Relaxed structures from a DFT study of interstitial N at the coincidence interface of B20 CoSi(001) with O-terminated α-quartz SiO2(0001)

They can include metastable forms and reference structures, such as a clean host or a free molecule. Learned potentials proposed many of the starting structures, and made any amorphous part.

A periodic cell (Co81NO84Si116, net moment 21.7 μB), relaxed in r2SCAN with the first 53 atoms held:
282
Lattice="8.7644 0 0 -4.3822 17.5288 0 0.4487 0.4788 22.386" pbc="T T T"
Si 4.961 2.106 0.055
Si 5.24 7.024 0.192
Co 1.742 8.999 0.379
Si 0.798 11.449 0.407
Si 0.875 2.585 0.453
Si -3.545 15.672 0.505
Si 0.904 15.664 0.513
Co 1.72 0.313 0.612
Co 6.08 4.742 0.554
Co 1.71 4.808 0.555
Si 0.775 6.864 0.585
Co 6.117 9.206 0.722
Co 1.696 13.531 0.729
Co 6.09 0.322 0.773
Co -2.66 13.545 0.801
Si -0.496 4.602 1.247
Si 8.269 0.207 1.279
Si -0.508 8.976 1.32
Si 3.877 13.313 1.329
Si 3.868 0.141 1.441
Co 3.057 2.437 1.383
Si 3.843 4.599 1.356
Co -1.408 6.84 1.446
Co 3.075 6.915 1.446
Si 3.875 9.056 1.356
Co -1.292 11.284 1.366
Si -0.504 13.457 1.439
Co 7.423 2.461 1.516
Co 2.893 11.208 1.535
Co -1.381 15.606 1.588
Co 3.031 15.618 1.562
Si 5.923 9.866 20.24
Si 1.779 1.91 20.289
Si 1.935 6.838 20.293
Si 1.665 12.05 20.29
Si -2.712 14.77 20.303
Si 1.408 17.558 20.334
Si 5.902 5.007 20.362
O 5.599 11.293 20.96
O 2.257 5.487 21.055
O 2.32 0.68 21.152
O 5.605 1.396 21.216
O 0.958 2.953 21.24
O -2.026 13.551 21.185
O 5.63 6.295 21.336
O 5.339 15.816 21.296
O 1.158 16.252 21.252
O 1.503 8 21.426
O 6.083 8.739 21.401
O 1.635 10.843 21.438
O 1.351 13.187 21.415
O 6.093 3.86 21.544
Si -2.283 12.115 22.076
Co 0.818 1.567 2.696
Co 5.182 1.576 2.743
Si 1.701 3.801 2.691
Si 6.032 3.773 2.679
Co 0.805 5.927 2.73
Co 5.168 5.916 2.715
Si 6.024 8.148 2.747
Si 1.684 8.172 2.708
Co 0.766 10.275 2.67
Co 5.172 10.33 2.796
Si -2.738 12.509 2.777
Si 1.651 12.554 2.795
Co 0.788 14.712 2.845
Co 5.147 14.695 2.797
Si -2.723 16.944 2.775
Si 1.691 16.935 2.803
Si -1.342 5.96 3.534
Si -1.373 10.345 3.541
Si 3.039 1.594 3.554
Si 7.439 1.581 3.563
Co -0.424 3.711 3.639
Co 3.931 3.716 3.618
Si 3.039 5.971 3.553
Co -0.442 8.108 3.636
Co 3.924 8.103 3.647
Si 3.03 10.341 3.588
Si -1.364 14.728 3.644
Si 3.036 14.729 3.624
Co -0.459 12.464 3.671
Co 3.908 12.475 3.711
Co -0.433 16.876 3.706
Co 3.944 16.882 3.675
Co 1.726 0.279 4.919
Co 6.128 0.29 4.934
Si 5.234 2.408 4.948
Co 1.733 4.636 4.886
Co 6.124 4.624 4.853
Si 5.229 6.763 4.946
Co 1.711 9.048 4.893
Co 6.081 9.015 4.906
Co -2.677 13.411 4.945
Co 1.723 13.389 4.945
Si 0.876 2.406 4.963
Si 0.851 6.77 4.952
Si 0.824 11.161 4.988
Si 5.236 11.167 5.003
Si -3.547 15.548 5.016
Si 0.85 15.555 5.036
Si 3.849 0.222 5.823
Si 8.254 0.196 5.822
Co 3.016 2.433 5.839
Co 7.363 2.465 5.804
Si -0.51 4.61 5.75
Si 3.864 4.581 5.76
Co -1.397 6.818 5.784
Co 2.984 6.824 5.813
Si -0.555 8.98 5.767
Si 3.845 8.96 5.789
Si -0.53 13.352 5.819
Si 3.852 13.371 5.838
Co -1.402 11.216 5.861
Co 2.931 11.242 5.879
Co -1.409 15.643 5.856
Co 2.987 15.615 5.851
Co 0.762 1.531 7.107
Co 5.226 1.501 7.076
Si 1.683 3.74 7.136
Co 0.82 5.897 7.1
Co 5.173 5.886 7.077
Si 6.036 8.135 7.12
Co 0.804 10.231 7.087
Co 5.12 10.289 7.12
Co 0.784 14.683 7.122
Si 6.077 3.734 7.205
Si 1.68 8.117 7.166
Si -2.746 12.536 7.224
Co 5.136 14.707 7.175
Si -2.74 16.924 7.221
Si 1.719 16.925 7.264
Si 1.622 12.499 7.403
Si 7.389 1.52 7.949
Co -0.443 3.765 7.949
Si 7.441 5.982 7.943
Si -1.404 14.656 7.862
Si 2.896 14.679 7.943
Si 3.138 1.583 8.02
Co 3.929 3.708 7.975
Si 3.019 5.94 7.951
Co -0.465 8.085 7.953
Si 2.981 10.299 7.97
Co 3.877 12.497 8.024
Co 3.882 8.064 8.066
Si -1.263 10.406 8.051
Co -0.557 12.57 8.063
Co -0.451 16.844 8.119
Co 3.908 16.892 8.175
Co 6.145 4.712 9.249
Co 6.117 9.054 9.181
Co 1.675 0.447 9.253
Co 1.704 4.603 9.31
Si 5.294 6.813 9.348
Co 1.721 8.93 9.381
Co -2.74 13.397 9.39
Si 0.68 2.444 9.517
Si 0.805 6.797 9.456
Co 0.669 11.12 9.508
Si 5.222 11.125 9.472
Co 1.8 16.103 9.544
Si -2.847 15.741 9.595
Co 5.392 0.945 9.668
Co 1.814 13.331 9.671
Co 7.167 2.643 9.841
Si 4.014 4.725 9.932
Co -0.537 14.931 9.915
Co 3.911 14.889 9.854
Si -0.537 9.077 10.026
Co 2.946 11.058 10.026
N 0.139 16.8 9.972
Co -1.344 6.963 10.139
Si 7.75 0.298 10.192
Co 3.047 2.451 10.222
Si -0.513 4.704 10.201
Co 2.952 6.69 10.238
Si 4.005 9.04 10.165
Si -0.904 12.546 10.406
Si 4.059 12.849 10.685
Si -1.208 17.576 10.772
Si 1.68 14.758 11.367
Si 5.809 2.326 11.477
Si 1.877 5.137 11.45
Si 1.623 10.043 11.474
O 4.02 8.052 11.58
O 3.827 17.718 11.793
O 0.194 4.95 11.922
O 4.324 2.894 12.011
O 7.097 6.787 12.022
O -1.206 12.209 12.003
O 0.188 15.011 12.103
O 0.17 10.018 12.284
O 4.304 12.745 12.313
O -1.326 17.13 12.347
O 2.605 14.745 12.719
O 2.524 4.57 12.835
O 2.503 9.693 12.83
O 6.543 1.927 12.889
Si -0.692 5.996 12.961
Si 7.895 1.03 13.145
Si 3.638 8.584 13.094
Si -0.541 11.223 13.107
Si -0.465 16.036 13.198
Si 3.66 3.555 13.367
Si 3.695 13.763 13.404
O 0.383 1.961 13.599
O 0.477 6.858 13.673
O 4.906 9.257 13.794
O 0.541 12.092 13.931
O 7.372 5.017 14.037
O 3.042 7.393 14.008
O 4.867 14.689 13.976
O 0.657 16.864 13.987
O -1.568 10.488 14.091
O 2.945 2.391 14.208
O 4.79 4.345 14.16
O -1.346 15.178 14.224
O 3.17 17.559 14.365
O 3.009 12.887 14.566
Si 1.473 2.039 14.806
Si 1.642 7.065 14.771
Si 6.05 9.659 14.849
Si 6.152 4.591 14.999
Si -2.655 14.629 14.988
Si 1.627 12.272 15.114
Si 1.804 17.103 15.097
O 1.545 0.592 15.493
O 6.593 8.3 15.549
O -2.422 13.12 15.518
O 1.835 5.719 15.624
O 1.231 8.293 15.733
O 6.544 3.225 15.751
O 1.964 10.841 15.762
O 1.103 3.186 15.882
O 2.105 15.716 15.857
O 5.852 5.782 16.037
O 5.482 10.643 15.999
O 5.679 0.735 16.103
O 1.034 13.3 16.216
O -3.01 15.564 16.242
Si 1.42 4.562 16.674
Si 6.12 7.235 16.68
Si 1.477 9.593 16.65
Si 5.844 12.077 16.654
Si -3.027 17.099 16.727
Si 6 2.147 16.832
Si 1.474 14.688 16.933
O 4.728 7.731 17.331
O 4.486 12.597 17.348
O 0.087 9.994 17.368
O 4.662 2.73 17.508
O 0.068 4.973 17.458
O 4.316 17.33 17.462
O 0.159 15.365 17.558
O 2.667 4.421 17.686
O 2.616 9.292 17.744
O -1.72 11.913 17.736
O -1.74 17.288 17.678
O 7.278 7.096 17.8
O 7.162 1.931 17.926
O 2.608 14.367 18.042
Si 3.814 8.473 18.433
Si -0.637 10.946 18.448
Si 3.765 3.598 18.538
Si -0.539 6.007 18.546
Si -0.685 16.384 18.495
Si 8.147 0.832 18.592
Si 3.771 13.374 18.564
O 0.696 1.555 19.14
O 0.332 17.457 19.14
O 4.729 9.539 19.233
O 0.467 11.844 19.226
O 4.745 4.639 19.323
O 0.669 6.776 19.268
O 4.911 14.193 19.333
O 3.209 7.405 19.462
O -1.419 9.99 19.492
O 3.059 12.273 19.529
O -1.497 15.44 19.509
O 3.044 2.638 19.581
O 7.306 5.191 19.603
O 2.909 17.569 19.713

A periodic cell (Co81NO84Si116, net moment 21.4 μB), relaxed in r2SCAN with the first 53 atoms held:
282
Lattice="8.7644 0 0 -4.3822 17.5288 0 0.4487 0.4788 22.386" pbc="T T T"
Si 4.961 2.106 0.055
Si 5.24 7.024 0.192
Co 1.742 8.999 0.379
Si 0.798 11.449 0.407
Si 0.875 2.585 0.453
Si -3.545 15.672 0.505
Si 0.904 15.664 0.513
Co 1.72 0.313 0.612
Co 6.08 4.742 0.554
Co 1.71 4.808 0.555
Si 0.775 6.864 0.585
Co 6.117 9.206 0.722
Co 1.696 13.531 0.729
Co 6.09 0.322 0.773
Co -2.66 13.545 0.801
Si -0.496 4.602 1.247
Si 8.269 0.207 1.279
Si -0.508 8.976 1.32
Si 3.877 13.313 1.329
Si 3.868 0.141 1.441
Co 3.057 2.437 1.383
Si 3.843 4.599 1.356
Co -1.408 6.84 1.446
Co 3.075 6.915 1.446
Si 3.875 9.056 1.356
Co -1.292 11.284 1.366
Si -0.504 13.457 1.439
Co 7.423 2.461 1.516
Co 2.893 11.208 1.535
Co -1.381 15.606 1.588
Co 3.031 15.618 1.562
Si 5.923 9.866 20.24
Si 1.779 1.91 20.289
Si 1.935 6.838 20.293
Si 1.665 12.05 20.29
Si -2.712 14.77 20.303
Si 1.408 17.558 20.334
Si 5.902 5.007 20.362
O 5.599 11.293 20.96
O 2.257 5.487 21.055
O 2.32 0.68 21.152
O 5.605 1.396 21.216
O 0.958 2.953 21.24
O -2.026 13.551 21.185
O 5.63 6.295 21.336
O 5.339 15.816 21.296
O 1.158 16.252 21.252
O 1.503 8 21.426
O 6.083 8.739 21.401
O 1.635 10.843 21.438
O 1.351 13.187 21.415
O 6.093 3.86 21.544
Si -2.283 12.115 22.076
Co 0.811 1.563 2.7
Si 1.701 3.8 2.692
Si 6.032 3.773 2.681
Co 0.805 5.927 2.728
Co 5.169 5.918 2.712
Si 1.685 8.176 2.703
Si 6.025 8.153 2.744
Co 0.767 10.279 2.668
Co 5.181 1.575 2.752
Co 5.171 10.338 2.791
Si -2.739 12.516 2.776
Si 1.65 12.559 2.794
Co 5.143 14.704 2.803
Si -2.725 16.947 2.786
Si 1.684 16.934 2.805
Co 0.783 14.713 2.85
Si -1.34 5.965 3.532
Si 3.041 5.973 3.549
Si -1.371 10.353 3.536
Si 3.036 1.595 3.562
Si 7.434 1.593 3.574
Co -0.423 3.715 3.641
Co 3.931 3.717 3.617
Co -0.441 8.115 3.629
Co 3.925 8.108 3.643
Si 3.03 10.346 3.584
Si -1.367 14.737 3.649
Si 3.028 14.736 3.628
Co -0.458 12.473 3.677
Co 3.901 12.484 3.71
Co -0.437 16.884 3.71
Co 3.929 16.886 3.705
Co 6.125 4.633 4.85
Co 1.717 0.289 4.933
Co 6.128 0.29 4.941
Co 1.734 4.642 4.88
Si 0.856 6.779 4.939
Si 5.235 6.772 4.939
Co 6.084 9.025 4.899
Co 1.711 9.054 4.887
Co -2.687 13.419 4.945
Si 0.868 2.409 4.974
Si 5.236 2.419 4.955
Si 0.823 11.164 4.982
Si 5.236 11.174 4.994
Co 1.725 13.404 4.959
Si -3.548 15.565 5.032
Si 0.835 15.566 5.045
Si -0.511 4.617 5.75
Co 3.012 2.445 5.834
Co 7.36 2.474 5.818
Si 3.867 4.594 5.754
Co -1.389 6.835 5.775
Co 2.985 6.836 5.801
Si -0.551 8.993 5.758
Si 3.849 8.968 5.78
Si -0.544 13.367 5.821
Si 3.862 13.377 5.835
Si 3.84 0.217 5.851
Si 8.237 0.22 5.865
Co -1.402 11.227 5.856
Co 2.936 11.243 5.865
Co -1.413 15.637 5.866
Co 2.955 15.645 5.869
Co 5.215 1.522 7.071
Co 0.755 1.556 7.117
Si 1.687 3.753 7.136
Co 0.823 5.919 7.083
Co 5.183 5.908 7.064
Si 6.039 8.149 7.111
Co 0.806 10.242 7.086
Co 5.125 10.297 7.112
Co 0.784 14.677 7.145
Si 6.083 3.748 7.206
Si 1.683 8.13 7.157
Si -2.747 12.552 7.211
Co 5.135 14.735 7.192
Si -2.735 16.96 7.229
Si 1.672 16.965 7.329
Si 1.625 12.485 7.367
Si 3.037 5.963 7.939
Si 7.451 6.017 7.93
Si -1.405 14.691 7.898
Si 2.934 14.652 7.92
Si 3.165 1.614 8.02
Si 7.404 1.552 8.043
Co 3.933 3.746 7.962
Co -0.428 3.819 7.952
Co -0.464 8.114 7.95
Si 2.984 10.302 7.965
Si -1.273 10.411 8.03
Co 3.88 12.483 8.014
Co 3.885 8.084 8.053
Co -0.553 12.583 8.055
Co -0.496 16.843 8.204
Co 3.896 16.928 8.23
Co 1.739 0.481 9.237
Co 6.162 4.762 9.23
Co 6.113 9.064 9.179
Co 1.707 4.666 9.276
Si 5.296 6.842 9.339
Co 1.636 15.913 9.337
Si 0.81 6.828 9.45
Co 1.727 8.936 9.37
Co -2.768 13.404 9.374
Si 0.719 2.485 9.493
Co 0.63 11.112 9.514
Si 5.209 11.121 9.455
Co 5.573 0.837 9.597
Co 1.854 13.296 9.617
Si -2.871 15.787 9.551
Co -0.261 14.487 9.829
Co 7.112 2.787 9.867
Si 4.041 4.748 9.934
Co 3.887 14.909 9.861
Si -0.539 9.116 10.038
Co 2.94 11.056 10.026
Co -1.335 7.006 10.141
Co 3.047 2.546 10.188
Si -0.497 4.775 10.201
Co 2.966 6.713 10.235
Si 4.003 9.04 10.171
Si -1.063 12.377 10.432
Si 3.198 17.459 10.405
Si -0.806 17.648 10.451
Si 4.064 12.86 10.675
N 2.687 15.915 10.985
Si 5.685 2.124 11.418
Si 1.9 5.136 11.428
Si 1.633 10.007 11.461
Si 1.717 14.59 11.481
O 4.016 8.047 11.589
O 8.383 0.524 11.729
O 0.211 4.971 11.908
O 4.225 2.755 11.983
O 7.119 6.81 12.018
O -1.284 12.073 12.045
O 0.156 14.947 11.96
O -1.121 17.13 12.006
O 0.155 9.921 12.239
O 4.387 12.673 12.285
O 2.539 4.55 12.804
O 2.492 9.677 12.835
O 6.463 1.906 12.857
O 2.311 14.175 12.941
Si -0.686 5.999 12.959
Si -0.506 16.013 13.011
Si 7.867 1.113 13.146
Si 3.629 8.571 13.107
Si -0.533 11.113 13.114
Si 3.635 3.49 13.336
Si 3.662 13.486 13.472
O 0.268 2.064 13.742
O 0.481 6.846 13.687
O 4.901 9.247 13.796
O 0.581 11.976 13.897
O -1.553 15.213 13.938
O 0.586 16.737 13.941
O 7.36 5.016 14.018
O 3.037 7.386 14.033
O 4.684 14.584 14.035
O 4.8 4.267 14.094
O -1.511 10.368 14.132
O 2.885 2.385 14.225
O 3.11 17.5 14.231
O 3.158 12.489 14.629
Si 1.649 6.993 14.79
Si 1.435 2.032 14.868
Si 6.049 9.606 14.863
Si -2.716 14.603 14.882
Si 6.138 4.55 14.96
Si 1.758 17.058 15.006
Si 1.655 12.126 15.103
O -2.4 13.105 15.439
O 1.507 0.547 15.469
O 1.85 5.601 15.565
O 6.557 8.234 15.552
O 6.549 3.196 15.722
O 1.22 8.134 15.844
O 1.842 10.698 15.794
O 2.102 15.717 15.828
O 5.641 0.721 15.989
O 1.126 3.104 16.027
O 5.806 5.725 16.014
O 5.508 10.624 15.993
O 1.111 13.266 16.121
O -2.957 15.529 16.169
Si 5.89 12.073 16.608
Si 1.448 4.53 16.708
Si 6.087 7.167 16.677
Si 1.431 9.467 16.719
Si -2.995 17.045 16.703
Si 5.999 2.095 16.778
Si 1.505 14.648 16.881
O 4.704 7.677 17.336
O 0.054 9.862 17.45
O 4.557 12.585 17.356
O 4.686 2.689 17.504
O 0.104 4.976 17.481
O 4.377 17.242 17.503
O 0.188 15.287 17.554
O -1.682 17.239 17.616
O 2.715 4.441 17.698
O -1.649 11.901 17.664
O 7.18 1.828 17.839
O 7.247 7.04 17.795
O 2.608 9.254 17.789
O 2.646 14.332 17.982
Si 3.823 8.441 18.448
Si -0.625 10.926 18.447
Si 3.793 3.572 18.529
Si 3.797 13.353 18.55
Si -0.652 16.336 18.468
Si 8.17 0.783 18.579
Si -0.533 6 18.558
O 0.694 1.548 19.139
O 0.353 17.419 19.122
O 4.751 9.519 19.217
O 0.487 11.832 19.205
O 4.77 4.616 19.313
O 0.667 6.796 19.266
O 4.907 14.192 19.341
O 3.234 7.383 19.494
O -1.418 10.021 19.521
O 3.062 12.272 19.524
O -1.499 15.431 19.494
O 3.047 2.625 19.57
O 7.323 5.186 19.627
O 2.914 17.568 19.722

A periodic cell (Co81NO84Si116, net moment 21.1 μB), relaxed in r2SCAN with the first 53 atoms held:
282
Lattice="8.7644 0 0 -4.3822 17.5288 0 0.4487 0.4788 22.386" pbc="T T T"
Si 4.961 2.106 0.055
Si 5.24 7.024 0.192
Co 1.742 8.999 0.379
Si 0.798 11.449 0.407
Si 0.875 2.585 0.453
Si -3.545 15.672 0.505
Si 0.904 15.664 0.513
Co 1.72 0.313 0.612
Co 6.08 4.742 0.554
Co 1.71 4.808 0.555
Si 0.775 6.864 0.585
Co 6.117 9.206 0.722
Co 1.696 13.531 0.729
Co 6.09 0.322 0.773
Co -2.66 13.545 0.801
Si -0.496 4.602 1.247
Si 8.269 0.207 1.279
Si -0.508 8.976 1.32
Si 3.877 13.313 1.329
Si 3.868 0.141 1.441
Co 3.057 2.437 1.383
Si 3.843 4.599 1.356
Co -1.408 6.84 1.446
Co 3.075 6.915 1.446
Si 3.875 9.056 1.356
Co -1.292 11.284 1.366
Si -0.504 13.457 1.439
Co 7.423 2.461 1.516
Co 2.893 11.208 1.535
Co -1.381 15.606 1.588
Co 3.031 15.618 1.562
Si 5.923 9.866 20.24
Si 1.779 1.91 20.289
Si 1.935 6.838 20.293
Si 1.665 12.05 20.29
Si -2.712 14.77 20.303
Si 1.408 17.558 20.334
Si 5.902 5.007 20.362
O 5.599 11.293 20.96
O 2.257 5.487 21.055
O 2.32 0.68 21.152
O 5.605 1.396 21.216
O 0.958 2.953 21.24
O -2.026 13.551 21.185
O 5.63 6.295 21.336
O 5.339 15.816 21.296
O 1.158 16.252 21.252
O 1.503 8 21.426
O 6.083 8.739 21.401
O 1.635 10.843 21.438
O 1.351 13.187 21.415
O 6.093 3.86 21.544
Si -2.283 12.115 22.076
Co 0.815 1.568 2.699
Co 5.183 1.575 2.749
Si 1.703 3.8 2.695
Si 6.035 3.772 2.685
Co 0.808 5.925 2.73
Co 5.171 5.914 2.715
Si 6.027 8.147 2.744
Si 1.687 8.172 2.707
Co 0.771 10.276 2.666
Co 5.175 10.33 2.792
Si -2.738 12.511 2.772
Si 1.656 12.56 2.795
Co 0.788 14.716 2.846
Co 5.145 14.699 2.796
Si -2.722 16.948 2.779
Si 1.692 16.938 2.809
Si -1.337 5.958 3.534
Si -1.365 10.347 3.535
Si 3.042 1.596 3.56
Si 7.436 1.585 3.574
Co -0.422 3.711 3.646
Co 3.934 3.714 3.624
Si 3.043 5.969 3.553
Co -0.437 8.107 3.633
Co 3.93 8.101 3.647
Si 3.035 10.345 3.586
Si -1.363 14.734 3.64
Si 3.035 14.739 3.629
Co -0.453 12.468 3.666
Co 3.909 12.481 3.706
Co -0.432 16.88 3.71
Co 3.943 16.89 3.683
Co 1.73 0.291 4.924
Co 6.122 0.291 4.947
Co 1.742 4.636 4.891
Co 6.13 4.625 4.857
Si 0.863 6.772 4.948
Si 5.24 6.762 4.946
Co 6.094 9.016 4.899
Co 1.722 9.05 4.888
Co -2.675 13.416 4.933
Co 1.725 13.4 4.945
Si 0.876 2.41 4.975
Si 5.235 2.407 4.963
Si 0.838 11.168 4.981
Si 5.245 11.171 4.988
Si -3.552 15.561 5.016
Si 0.85 15.564 5.053
Si 8.241 0.205 5.845
Co 7.361 2.466 5.816
Si -0.504 4.608 5.76
Si 3.872 4.58 5.766
Co -1.38 6.822 5.784
Co 2.992 6.826 5.812
Si -0.541 8.983 5.762
Si 3.854 8.961 5.784
Co -1.387 11.216 5.842
Si -0.513 13.366 5.803
Si 3.853 13.379 5.826
Co -1.413 15.646 5.832
Si 3.849 0.214 5.852
Co 3.019 2.43 5.852
Co 2.943 11.252 5.874
Co 2.975 15.624 5.87
Co 0.772 1.541 7.106
Co 5.221 1.496 7.093
Si 1.693 3.741 7.149
Co 0.831 5.908 7.098
Co 5.19 5.892 7.076
Si 6.054 8.132 7.117
Co 0.831 10.226 7.062
Co 5.147 10.286 7.091
Si 6.09 3.731 7.218
Si 1.702 8.125 7.176
Si -2.73 12.537 7.181
Co 0.812 14.686 7.161
Co 5.141 14.707 7.165
Si -2.719 16.945 7.227
Si 1.673 16.925 7.355
Si 1.633 12.486 7.463
Si -1.396 14.665 7.81
Si 7.46 5.999 7.946
Si 7.409 1.52 7.995
Co 3.941 3.722 7.976
Co -0.422 3.787 7.963
Si 3.041 5.946 7.953
Co -0.437 8.1 7.966
Si 2.997 10.287 7.953
Si -1.222 10.404 8.031
Co 3.91 12.49 8.019
Co -0.569 12.6 8.016
Si 2.946 14.672 7.955
Si 3.163 1.589 8.053
Co 3.898 8.069 8.058
Co 3.911 16.905 8.136
Co -0.499 16.822 8.238
Co 6.168 4.73 9.245
Co 6.15 9.054 9.173
Co 1.716 0.45 9.26
Co 1.71 4.642 9.298
Co -2.711 13.41 9.342
Si 5.306 6.821 9.35
Co 1.764 8.952 9.426
Co 0.635 11.094 9.447
Si 5.277 11.114 9.418
Si 0.696 2.442 9.537
Si 0.826 6.828 9.483
Co 1.759 15.939 9.467
Co 5.449 0.853 9.639
Si -2.639 15.758 9.585
Co 7.143 2.686 9.849
Co 2.005 13.271 9.826
Co -0.266 14.586 9.754
Si 4.04 4.731 9.946
Co 4.045 15.002 9.851
Co 3.071 11.079 9.988
Co -1.325 6.994 10.141
Si -0.51 9.106 10.053
Co 3.041 2.504 10.219
Si -0.501 4.736 10.198
Co 2.975 6.7 10.25
Si 4.041 9.039 10.163
Si 3.198 17.617 10.21
Si -1.042 12.368 10.356
Si -0.845 17.625 10.521
Si 4.236 12.914 10.656
N 1.58 11.795 10.949
Si 5.696 2.155 11.424
Si 1.883 5.131 11.447
Si 1.66 14.835 11.363
Si 1.582 10.157 11.525
O 4.012 8.096 11.6
O 3.805 17.692 11.758
O 0.191 4.964 11.915
O 4.27 2.842 11.995
O 7.072 6.779 12.001
O -1.285 12.064 11.96
O 0.19 14.857 12.138
O -1.144 17.053 12.057
O 0.111 9.88 12.278
O 4.375 12.824 12.29
O 2.658 14.83 12.655
O 6.48 1.855 12.84
O 2.503 4.544 12.834
O 2.512 9.801 12.832
Si -0.742 5.971 12.953
Si 7.844 0.991 13.116
Si 3.566 8.615 13.1
Si -0.613 11.107 13.083
Si -0.484 15.995 13.097
Si 3.62 3.499 13.354
Si 3.655 13.78 13.375
O 0.316 1.93 13.596
O 0.369 6.835 13.736
O 2.92 7.399 13.938
O 4.803 9.216 13.9
O 7.298 4.958 13.978
O -1.655 10.39 14.048
O 0.415 11.985 13.958
O 0.593 16.808 13.968
O 4.749 14.679 14.104
O -1.486 15.222 14.079
O 2.887 2.33 14.173
O 4.733 4.275 14.183
O 3.119 17.513 14.329
O 2.886 12.839 14.421
Si 1.418 2.013 14.792
Si 1.575 7.057 14.779
Si 5.998 9.611 14.888
Si 6.114 4.538 14.983
Si -2.68 14.624 14.979
Si 1.553 12.23 15.074
Si 1.752 17.064 15.063
O 1.485 0.574 15.5
O -2.4 13.11 15.49
O 1.82 5.719 15.632
O 6.571 8.259 15.569
O 6.536 3.18 15.733
O 1.201 8.288 15.748
O 1.96 10.831 15.758
O 2.075 15.686 15.832
O 1.084 3.182 15.856
O 5.84 5.735 16.026
O 5.503 10.632 16.038
O 5.639 0.701 16.072
O 1.006 13.28 16.182
O -2.929 15.544 16.269
Si 5.864 12.086 16.648
Si 1.422 4.542 16.667
Si 6.106 7.181 16.686
Si 1.473 9.589 16.655
Si -3.01 17.08 16.741
Si 5.995 2.099 16.813
Si 1.456 14.659 16.913
O 4.719 7.686 17.343
O 4.502 12.618 17.33
O 0.09 10 17.379
O 4.681 2.697 17.523
O 0.083 4.939 17.48
O 4.343 17.262 17.507
O 0.151 15.343 17.555
O 2.686 4.389 17.656
O 2.625 9.282 17.734
O -1.707 11.935 17.738
O -1.713 17.31 17.669
O 7.271 7.048 17.797
O 7.176 1.867 17.882
O 2.596 14.341 18.017
Si 3.818 8.461 18.431
Si 3.778 3.581 18.532
Si -0.636 10.956 18.451
Si -0.678 16.379 18.486
Si 8.16 0.8 18.595
Si -0.531 5.982 18.553
Si 3.772 13.371 18.554
O 0.696 1.554 19.137
O 0.347 17.445 19.131
O 4.739 9.53 19.223
O 0.465 11.853 19.231
O 4.752 4.634 19.315
O 0.67 6.772 19.265
O 4.901 14.192 19.34
O 3.21 7.407 19.471
O -1.42 9.998 19.493
O 3.058 12.268 19.521
O -1.506 15.447 19.501
O 3.045 2.64 19.585
O 7.317 5.177 19.621
O 2.916 17.568 19.732
